Relaxed structures: Pbam Y4C5(010) on Pnma Ca2Si(001)

6 cells of Y4C5(010) on 4 of Ca2Si(001), with [001] along [100]; the film is strained by +3.6% and −2.4% in the plane and +0.0% along its normal. The learned potential PET-MAD placed the film on the substrate, for up to three pairs of terminations. DFT then relaxed up to 6 Å on each side of the interface, with the rest of the substrate held and the rest of the film rigid, and the same atoms of each slab alone.

The interface (60 C, 80 Ca, 40 Si and 48 Y atoms), relaxed in r2SCAN+rVV10:
228
Lattice="0 7.5898 0 -19.2359 0 0 0 0 46.08" pbc="T T F"
Ca -15.63 3.542 6.525
Ca -10.821 3.542 6.525
Ca -6.012 3.542 6.525
Ca -1.203 3.542 6.525
Si -18.036 1.941 7.154
Si -13.227 1.941 7.154
Si -8.418 1.941 7.154
Si -3.609 1.941 7.154
Ca -18.042 6.577 7.17
Ca -13.233 6.577 7.17
Ca -8.424 6.577 7.17
Ca -3.615 6.577 7.17
Ca -15.631 1.074 8.643
Ca -10.822 1.074 8.643
Ca -6.013 1.074 8.643
Ca -1.204 1.074 8.643
Si -15.637 5.679 8.798
Si -10.828 5.679 8.798
Si -6.019 5.679 8.798
Si -1.21 5.679 8.798
Ca -18.035 3.678 9.548
Ca -13.226 3.678 9.548
Ca -8.417 3.678 9.548
Ca -3.608 3.678 9.548
Ca -18.03 7.482 10.817
Ca -13.221 7.482 10.817
Ca -8.412 7.482 10.817
Ca -3.603 7.482 10.817
Si -15.629 1.921 11.489
Si -10.82 1.921 11.489
Si -6.011 1.921 11.489
Si -1.202 1.921 11.489
Ca -15.629 4.967 11.749
Ca -10.82 4.967 11.749
Ca -6.011 4.967 11.749
Ca -1.202 4.967 11.749
Ca -18.034 2.623 13.102
Ca -13.225 2.623 13.102
Ca -8.416 2.623 13.102
Ca -3.607 2.623 13.102
Si -18.034 5.669 13.362
Si -13.225 5.669 13.362
Si -8.416 5.669 13.362
Si -3.607 5.669 13.362
Ca -15.629 0.145 14.032
Ca -10.82 0.145 14.032
Ca -6.011 0.145 14.032
Ca -1.202 0.145 14.032
Ca -15.629 3.94 15.318
Ca -10.82 3.94 15.318
Ca -6.011 3.94 15.318
Ca -1.202 3.94 15.318
Si -18.034 1.874 15.988
Si -13.225 1.874 15.988
Si -8.416 1.874 15.988
Si -3.607 1.874 15.988
Ca -18.034 6.418 16.248
Ca -13.225 6.418 16.248
Ca -8.416 6.418 16.248
Ca -3.607 6.418 16.248
Ca -15.629 1.172 17.601
Ca -10.82 1.172 17.601
Ca -6.011 1.172 17.601
Ca -1.202 1.172 17.601
Si -15.629 5.716 17.861
Si -10.82 5.716 17.861
Si -6.011 5.716 17.861
Si -1.202 5.716 17.861
Ca -18.034 3.65 18.532
Ca -13.225 3.65 18.532
Ca -8.416 3.65 18.532
Ca -3.607 3.65 18.532
Ca -18.034 7.444 19.817
Ca -13.225 7.444 19.817
Ca -8.416 7.444 19.817
Ca -3.607 7.444 19.817
Si -15.629 1.921 20.487
Si -10.82 1.921 20.487
Si -6.011 1.921 20.487
Si -1.202 1.921 20.487
Ca -15.629 4.967 20.747
Ca -10.82 4.967 20.747
Ca -6.011 4.967 20.747
Ca -1.202 4.967 20.747
Ca -18.034 2.623 22.1
Ca -13.225 2.623 22.1
Ca -8.416 2.623 22.1
Ca -3.607 2.623 22.1
Si -18.034 5.669 22.36
Si -13.225 5.669 22.36
Si -8.416 5.669 22.36
Si -3.607 5.669 22.36
Ca -6.028 0.142 22.945
Ca -15.658 0.155 22.918
Ca -1.165 0.108 23.099
Ca -10.876 0.095 23.339
Ca -10.806 3.872 24.11
Ca -5.984 3.731 24.344
Ca -1.236 3.814 24.255
Ca -15.58 3.625 24.429
Si -13.136 1.877 24.832
Si -18.064 1.735 24.955
Si -3.578 1.841 25.041
Si -8.406 1.868 25.137
Ca -17.932 6.366 25.131
Ca -3.679 6.452 25.219
Ca -13.545 6.712 25.206
Ca -8.274 6.376 25.313
Si -10.981 5.935 26.079
Si -1.224 5.602 26.54
Ca -1.109 0.958 26.756
Ca -5.93 1.397 26.841
Ca -12.969 3.862 26.831
Si -15.54 5.438 26.956
Ca -18.02 3.835 27.166
Ca -10.492 0.741 27.436
Si -6.471 4.564 27.368
Ca -16.552 0.625 27.61
Ca -3.5 3.965 27.653
Ca -9.661 4.126 27.697
C -12.058 4.192 29.147
C -5.777 4.426 29.087
C -18.599 0.624 29.18
C -5.831 0.731 29.203
Y -13.83 6.377 29.151
C -12.128 0.733 29.278
Y -1.059 6.146 29.346
C -18.529 4.241 29.398
Y -7.504 6.364 29.505
Y -7.545 2.508 29.724
C -9.19 0.614 29.828
Y -14.051 2.549 29.792
C -15.502 0.537 29.934
C -2.599 0.411 30.001
Y -1.147 2.476 30.024
C -2.725 4.365 29.98
C -9.096 4.466 30.059
C -12.307 4.372 30.423
C -5.946 4.425 30.419
C -18.783 0.541 30.482
C -5.951 0.58 30.503
C -12.427 0.655 30.54
C -14.922 4.87 30.639
C -18.773 4.355 30.664
Y -17.114 6.254 30.846
Y -10.777 2.492 30.928
Y -4.405 2.484 30.915
Y -10.79 6.325 30.862
Y -4.305 6.258 30.881
Y -17.218 2.422 31.006
C -8.927 0.616 31.136
C -15.394 0.603 31.258
C -2.546 0.601 31.297
C -2.478 4.351 31.299
C -8.944 4.42 31.36
C -15.474 4.092 31.5
Y -6.676 0.553 32.736
Y -13.073 4.422 32.692
Y -6.65 4.393 32.716
Y -0.246 0.482 32.753
Y -13.108 0.591 32.768
Y -0.272 4.399 32.836
C -5.11 2.48 33.227
C -11.516 6.301 33.227
C -5.076 6.262 33.245
C -17.97 2.423 33.266
C -11.504 2.491 33.251
C -17.869 6.251 33.259
Y -16.355 0.538 33.746
Y -9.956 0.586 33.732
Y -3.534 0.585 33.74
Y -9.945 4.394 33.743
Y -3.526 4.373 33.734
Y -16.377 4.333 33.788
C -14.09 0.573 35.123
C -7.678 0.573 35.123
C -1.266 0.573 35.123
C -14.09 4.368 35.123
C -7.678 4.368 35.123
C -1.266 4.368 35.123
Y -18.62 2.468 35.571
Y -12.208 2.468 35.571
Y -5.796 2.468 35.571
Y -18.62 6.263 35.571
Y -12.208 6.263 35.571
Y -5.796 6.263 35.571
C -17.043 0.573 36.047
C -10.631 0.573 36.047
C -4.219 0.573 36.047
C -17.043 4.368 36.047
C -10.631 4.368 36.047
C -4.219 4.368 36.047
C -13.783 0.57 36.419
C -7.371 0.57 36.419
C -0.959 0.57 36.419
C -13.783 4.365 36.419
C -7.371 4.365 36.419
C -0.959 4.365 36.419
Y -15.411 2.466 36.777
Y -8.999 2.466 36.777
Y -2.587 2.466 36.777
Y -15.411 6.261 36.777
Y -8.999 6.261 36.777
Y -2.587 6.261 36.777
C -17.186 0.565 37.377
C -10.773 0.565 37.377
C -4.362 0.565 37.377
C -17.186 4.36 37.377
C -10.773 4.36 37.377
C -4.362 4.36 37.377
Y -13.143 0.57 38.676
Y -6.731 0.57 38.676
Y -0.319 0.57 38.676
Y -13.143 4.364 38.676
Y -6.731 4.364 38.676
Y -0.319 4.364 38.676
C -14.769 2.464 39.086
C -8.357 2.464 39.086
C -1.945 2.464 39.086
C -14.769 6.259 39.086
C -8.357 6.259 39.086
C -1.945 6.259 39.086
Y -16.21 0.569 39.58
Y -9.798 0.569 39.58
Y -3.386 0.569 39.58
Y -16.21 4.364 39.58
Y -9.798 4.364 39.58
Y -3.386 4.364 39.58

The strained slab of Pbam Y4C5(010) alone (60 C and 48 Y atoms), relaxed in r2SCAN+rVV10:
108
Lattice="0 7.5898 0 -19.2359 0 0 0 0 24" pbc="T T F"
C -18.968 0.472 6.751
C -12.556 0.472 6.751
C -6.144 0.472 6.751
C -18.968 4.266 6.751
C -12.556 4.267 6.751
C -6.144 4.267 6.751
Y -14.03 2.403 7.089
Y -7.618 2.403 7.089
Y -1.206 2.403 7.089
Y -14.03 6.198 7.089
Y -7.618 6.198 7.089
Y -1.206 6.198 7.089
C -15.526 0.517 7.724
C -9.114 0.517 7.724
C -2.702 0.517 7.723
C -15.526 4.312 7.724
C -9.114 4.312 7.724
C -2.702 4.312 7.723
C -18.768 0.566 8.025
C -12.356 0.566 8.025
C -5.944 0.566 8.025
C -18.768 4.361 8.025
C -12.356 4.361 8.025
C -5.944 4.361 8.025
Y -17.247 2.448 8.547
Y -10.835 2.448 8.547
Y -4.423 2.448 8.547
Y -17.247 6.243 8.547
Y -10.835 6.243 8.547
Y -4.423 6.243 8.547
C -15.3 0.547 9.006
C -8.888 0.547 9.006
C -2.476 0.546 9.006
C -15.3 4.341 9.006
C -8.888 4.341 9.006
C -2.476 4.341 9.006
Y -13.082 0.568 10.38
Y -6.67 0.568 10.38
Y -0.258 0.568 10.38
Y -13.082 4.362 10.38
Y -6.67 4.362 10.38
Y -0.258 4.362 10.38
C -17.898 2.459 10.822
C -11.486 2.459 10.822
C -5.074 2.459 10.822
C -17.898 6.254 10.822
C -11.486 6.254 10.822
C -5.074 6.254 10.822
Y -16.336 0.561 11.4
Y -9.924 0.561 11.4
Y -3.512 0.561 11.4
Y -16.336 4.356 11.4
Y -9.924 4.356 11.4
Y -3.512 4.356 11.4
C -14.067 0.565 12.744
C -7.655 0.565 12.744
C -1.243 0.565 12.744
C -14.067 4.36 12.744
C -7.655 4.36 12.744
C -1.243 4.36 12.744
Y -18.597 2.46 13.192
Y -12.185 2.46 13.192
Y -5.773 2.46 13.192
Y -18.597 6.255 13.192
Y -12.185 6.255 13.192
Y -5.773 6.255 13.192
C -17.019 0.565 13.668
C -10.607 0.565 13.668
C -4.195 0.565 13.668
C -17.019 4.36 13.668
C -10.607 4.36 13.668
C -4.195 4.36 13.668
C -13.76 0.562 14.04
C -7.348 0.562 14.04
C -0.936 0.562 14.04
C -13.76 4.357 14.04
C -7.348 4.357 14.04
C -0.936 4.357 14.04
Y -15.388 2.458 14.399
Y -8.976 2.458 14.399
Y -2.564 2.458 14.399
Y -15.388 6.253 14.399
Y -8.976 6.253 14.399
Y -2.564 6.253 14.399
C -17.162 0.557 14.998
C -10.75 0.557 14.998
C -4.338 0.557 14.998
C -17.162 4.352 14.998
C -10.75 4.352 14.998
C -4.338 4.352 14.998
Y -13.119 0.562 16.298
Y -6.707 0.562 16.298
Y -0.295 0.562 16.298
Y -13.119 4.356 16.298
Y -6.707 4.356 16.298
Y -0.295 4.356 16.298
C -14.746 2.456 16.707
C -8.334 2.456 16.707
C -1.922 2.456 16.707
C -14.746 6.251 16.707
C -8.334 6.251 16.707
C -1.922 6.251 16.707
Y -16.187 0.561 17.202
Y -9.775 0.561 17.202
Y -3.363 0.561 17.202
Y -16.187 4.356 17.202
Y -9.775 4.356 17.202
Y -3.363 4.356 17.202

The interface (60 C, 80 Ca, 40 Si and 48 Y atoms), relaxed in r2SCAN+rVV10:
228
Lattice="0 7.5898 0 -19.2359 0 0 0 0 48" pbc="T T F"
Ca -15.63 3.542 7.331
Ca -10.821 3.542 7.331
Ca -6.012 3.542 7.331
Ca -1.203 3.542 7.331
Si -18.036 1.941 7.96
Si -13.227 1.941 7.96
Si -8.418 1.941 7.96
Si -3.609 1.941 7.96
Ca -18.042 6.577 7.976
Ca -13.233 6.577 7.976
Ca -8.424 6.577 7.976
Ca -3.615 6.577 7.976
Ca -15.631 1.074 9.449
Ca -10.822 1.074 9.449
Ca -6.013 1.074 9.449
Ca -1.204 1.074 9.449
Si -15.637 5.679 9.604
Si -10.828 5.679 9.604
Si -6.019 5.679 9.604
Si -1.21 5.679 9.604
Ca -18.035 3.678 10.354
Ca -13.226 3.678 10.354
Ca -8.417 3.678 10.354
Ca -3.608 3.678 10.354
Ca -18.03 7.482 11.623
Ca -13.221 7.482 11.623
Ca -8.412 7.482 11.623
Ca -3.603 7.482 11.623
Si -15.629 1.921 12.295
Si -10.82 1.921 12.295
Si -6.011 1.921 12.295
Si -1.202 1.921 12.295
Ca -15.629 4.967 12.555
Ca -10.82 4.967 12.555
Ca -6.011 4.967 12.555
Ca -1.202 4.967 12.555
Ca -18.034 2.623 13.908
Ca -13.225 2.623 13.908
Ca -8.416 2.623 13.908
Ca -3.607 2.623 13.908
Si -18.034 5.669 14.168
Si -13.225 5.669 14.168
Si -8.416 5.669 14.168
Si -3.607 5.669 14.168
Ca -15.629 0.145 14.838
Ca -10.82 0.145 14.838
Ca -6.011 0.145 14.838
Ca -1.202 0.145 14.838
Ca -15.629 3.94 16.124
Ca -10.82 3.94 16.124
Ca -6.011 3.94 16.124
Ca -1.202 3.94 16.124
Si -18.034 1.874 16.794
Si -13.225 1.874 16.794
Si -8.416 1.874 16.794
Si -3.607 1.874 16.794
Ca -18.034 6.418 17.054
Ca -13.225 6.418 17.054
Ca -8.416 6.418 17.054
Ca -3.607 6.418 17.054
Ca -15.629 1.172 18.407
Ca -10.82 1.172 18.407
Ca -6.011 1.172 18.407
Ca -1.202 1.172 18.407
Si -15.629 5.716 18.667
Si -10.82 5.716 18.667
Si -6.011 5.716 18.667
Si -1.202 5.716 18.667
Ca -18.034 3.65 19.337
Ca -13.225 3.65 19.337
Ca -8.416 3.65 19.337
Ca -3.607 3.65 19.337
Ca -18.034 7.444 20.623
Ca -13.225 7.444 20.623
Ca -8.416 7.444 20.623
Ca -3.607 7.444 20.623
Si -15.629 1.921 21.293
Si -10.82 1.921 21.293
Si -6.011 1.921 21.293
Si -1.202 1.921 21.293
Ca -15.629 4.967 21.553
Ca -10.82 4.967 21.553
Ca -6.011 4.967 21.553
Ca -1.202 4.967 21.553
Ca -18.034 2.623 22.906
Ca -13.225 2.623 22.906
Ca -8.416 2.623 22.906
Ca -3.607 2.623 22.906
Si -18.034 5.669 23.166
Si -13.225 5.669 23.166
Si -8.416 5.669 23.166
Si -3.607 5.669 23.166
Ca -10.796 0.12 23.8
Ca -15.635 0.151 23.811
Ca -6.01 0.122 23.852
Ca -1.226 0.146 23.929
Ca -1.242 3.9 25.005
Ca -10.831 3.817 25.147
Ca -5.977 3.783 25.053
Ca -15.713 3.846 25.221
Si -8.385 1.787 25.737
Si -18.026 1.843 25.825
Si -3.647 1.84 25.754
Si -13.242 1.857 25.863
Ca -8.411 6.32 25.972
Ca -18.051 6.543 26.026
Ca -3.615 6.558 25.99
Ca -13.233 6.467 26.081
Ca -10.628 0.987 27.43
Si -5.946 5.518 27.381
Si -1.223 5.717 27.403
Ca -6.251 0.846 27.604
Si -10.789 5.493 27.638
Ca -15.518 0.965 27.729
Ca -3.419 3.875 27.84
Ca -18.426 3.845 27.912
Ca -1.319 0.871 27.978
Si -15.924 5.579 27.97
Ca -13.503 3.963 28.217
Ca -8.226 3.907 28.325
Y -18.13 6.195 30.071
Y -5.414 6.063 30.164
Y -11.743 6.21 30.255
Y -18.014 2.131 30.399
Y -11.68 2.413 30.394
Y -5.316 2.427 30.39
C -6.694 0.496 30.644
C -0.447 0.459 30.585
C -0.15 4.079 30.596
C -13.219 0.544 30.745
C -7.019 4.183 30.73
C -13.188 4.254 30.695
Y -1.912 6.053 31.005
Y -14.806 6.23 31.066
Y -1.917 2.341 31.205
Y -8.418 6.166 31.161
Y -8.394 2.244 31.289
Y -14.777 2.391 31.269
C -4.363 2.353 32.549
C -17.084 6.134 32.463
C -4.258 6.106 32.477
C -10.652 6.15 32.524
C -17.141 2.283 32.57
C -10.775 2.368 32.56
Y -6.077 0.422 33.018
Y -18.874 4.22 32.958
Y -18.947 0.399 33.06
Y -12.511 0.466 33.07
Y -6.147 4.238 33.096
Y -12.529 4.271 33.075
C -1.29 6.073 33.328
C -14.134 6.156 33.385
C -7.715 6.165 33.403
C -14.142 2.349 33.523
C -7.743 2.304 33.544
C -1.297 2.339 33.481
C -17.292 6.136 33.782
C -10.89 6.142 33.837
C -4.46 6.114 33.792
C -17.27 2.316 33.895
C -4.442 2.338 33.876
C -10.854 2.352 33.889
Y -15.732 0.426 34.275
Y -9.321 0.417 34.287
Y -2.904 0.413 34.269
Y -15.744 4.25 34.279
Y -2.888 4.239 34.258
Y -9.332 4.257 34.272
C -1.022 6.111 34.633
C -0.828 2.325 34.716
C -13.643 2.351 34.747
C -13.848 6.137 34.681
C -7.415 6.142 34.701
C -7.212 2.311 34.752
Y -17.947 2.336 36.114
Y -11.535 2.336 36.114
Y -5.123 2.336 36.114
Y -17.947 6.131 36.114
Y -11.535 6.131 36.114
Y -5.123 6.131 36.114
C -16.395 0.433 36.646
C -9.983 0.433 36.646
C -3.571 0.433 36.646
C -16.395 4.228 36.646
C -9.983 4.228 36.646
C -3.571 4.228 36.646
Y -14.798 2.332 37.09
Y -8.386 2.332 37.09
Y -1.974 2.332 37.09
Y -14.798 6.127 37.09
Y -8.386 6.127 37.09
Y -1.974 6.127 37.09
C -19.002 2.324 38.525
C -12.59 2.324 38.525
C -6.178 2.324 38.525
C -19.002 6.119 38.525
C -12.59 6.119 38.525
C -6.178 6.119 38.525
Y -17.007 0.429 39.025
Y -10.595 0.429 39.025
Y -4.183 0.429 39.025
Y -17.007 4.224 39.025
Y -10.595 4.224 39.025
Y -4.183 4.224 39.025
C -15.376 2.33 39.403
C -8.964 2.33 39.403
C -2.552 2.33 39.403
C -15.376 6.125 39.403
C -8.964 6.125 39.403
C -2.552 6.125 39.403
C -18.628 2.327 39.789
C -12.216 2.327 39.789
C -5.803 2.327 39.789
C -18.628 6.122 39.789
C -12.216 6.122 39.789
C -5.803 6.122 39.789
Y -13.8 0.429 40.243
Y -7.388 0.429 40.243
Y -0.976 0.429 40.243
Y -13.8 4.224 40.243
Y -7.388 4.224 40.243
Y -0.976 4.224 40.243
C -15.333 2.32 40.696
C -8.921 2.32 40.696
C -2.509 2.32 40.696
C -15.333 6.115 40.696
C -8.921 6.115 40.696
C -2.509 6.115 40.696

The strained slab of Pbam Y4C5(010) alone (60 C and 48 Y atoms), relaxed in r2SCAN+rVV10:
108
Lattice="0 7.5898 0 -19.2359 0 0 0 0 24" pbc="T T F"
Y -18.339 2.28 6.781
Y -5.515 2.328 6.781
Y -11.926 2.359 6.781
Y -18.339 6.075 6.781
Y -5.515 6.123 6.781
Y -11.926 6.154 6.781
C -6.934 0.421 7.28
C -0.523 0.387 7.28
C -13.345 0.457 7.28
C -6.934 4.216 7.28
C -0.523 4.181 7.28
C -13.345 4.252 7.28
Y -8.506 2.308 7.753
Y -2.094 2.283 7.753
Y -14.917 2.353 7.752
Y -14.917 6.148 7.752
Y -8.505 6.103 7.753
Y -2.094 6.078 7.753
C -17.317 2.3 8.974
C -10.906 2.341 8.974
C -4.494 2.319 8.974
C -17.317 6.095 8.974
C -10.906 6.136 8.974
C -4.494 6.114 8.974
Y -19.006 0.403 9.588
Y -12.593 0.441 9.587
Y -6.181 0.419 9.587
Y -19.006 4.198 9.588
Y -12.593 4.236 9.587
Y -6.181 4.214 9.587
C -14.26 2.335 10.033
C -7.848 2.317 10.032
C -1.436 2.302 10.032
C -14.26 6.13 10.033
C -7.848 6.112 10.032
C -1.436 6.096 10.032
C -17.35 2.316 10.314
C -10.937 2.327 10.314
C -4.525 2.312 10.314
C -17.35 6.111 10.314
C -10.937 6.122 10.314
C -4.525 6.107 10.314
Y -15.825 0.427 10.792
Y -9.412 0.422 10.792
Y -3.001 0.411 10.792
Y -15.825 4.222 10.792
Y -9.412 4.217 10.792
Y -3.001 4.206 10.792
C -13.706 2.326 11.234
C -7.295 2.325 11.235
C -0.883 2.31 11.235
C -13.706 6.121 11.234
C -7.295 6.12 11.235
C -0.883 6.105 11.235
Y -18.003 2.321 12.617
Y -11.591 2.321 12.617
Y -5.179 2.321 12.617
Y -18.003 6.116 12.617
Y -11.591 6.116 12.617
Y -5.179 6.116 12.617
C -16.451 0.418 13.15
C -10.039 0.418 13.15
C -3.627 0.418 13.15
C -16.451 4.213 13.15
C -10.039 4.213 13.15
C -3.627 4.213 13.15
Y -14.854 2.317 13.594
Y -8.442 2.317 13.594
Y -2.03 2.317 13.594
Y -14.854 6.112 13.594
Y -8.442 6.112 13.594
Y -2.03 6.112 13.594
C -19.058 2.309 15.028
C -12.646 2.309 15.028
C -6.234 2.309 15.028
C -19.058 6.104 15.028
C -12.646 6.104 15.028
C -6.234 6.104 15.028
Y -17.063 0.414 15.529
Y -10.651 0.414 15.529
Y -4.239 0.414 15.529
Y -17.063 4.209 15.529
Y -10.651 4.209 15.529
Y -4.239 4.209 15.529
C -15.432 2.315 15.907
C -9.02 2.315 15.907
C -2.608 2.315 15.907
C -15.432 6.11 15.907
C -9.02 6.11 15.907
C -2.608 6.11 15.907
C -18.683 2.312 16.292
C -12.271 2.312 16.292
C -5.859 2.312 16.292
C -18.683 6.107 16.292
C -12.271 6.107 16.292
C -5.859 6.107 16.292
Y -13.856 0.414 16.747
Y -7.444 0.414 16.747
Y -1.032 0.414 16.747
Y -13.856 4.209 16.747
Y -7.444 4.209 16.747
Y -1.032 4.209 16.747
C -15.389 2.305 17.2
C -8.977 2.305 17.2
C -2.565 2.305 17.2
C -15.389 6.1 17.2
C -8.977 6.1 17.2
C -2.565 6.1 17.2
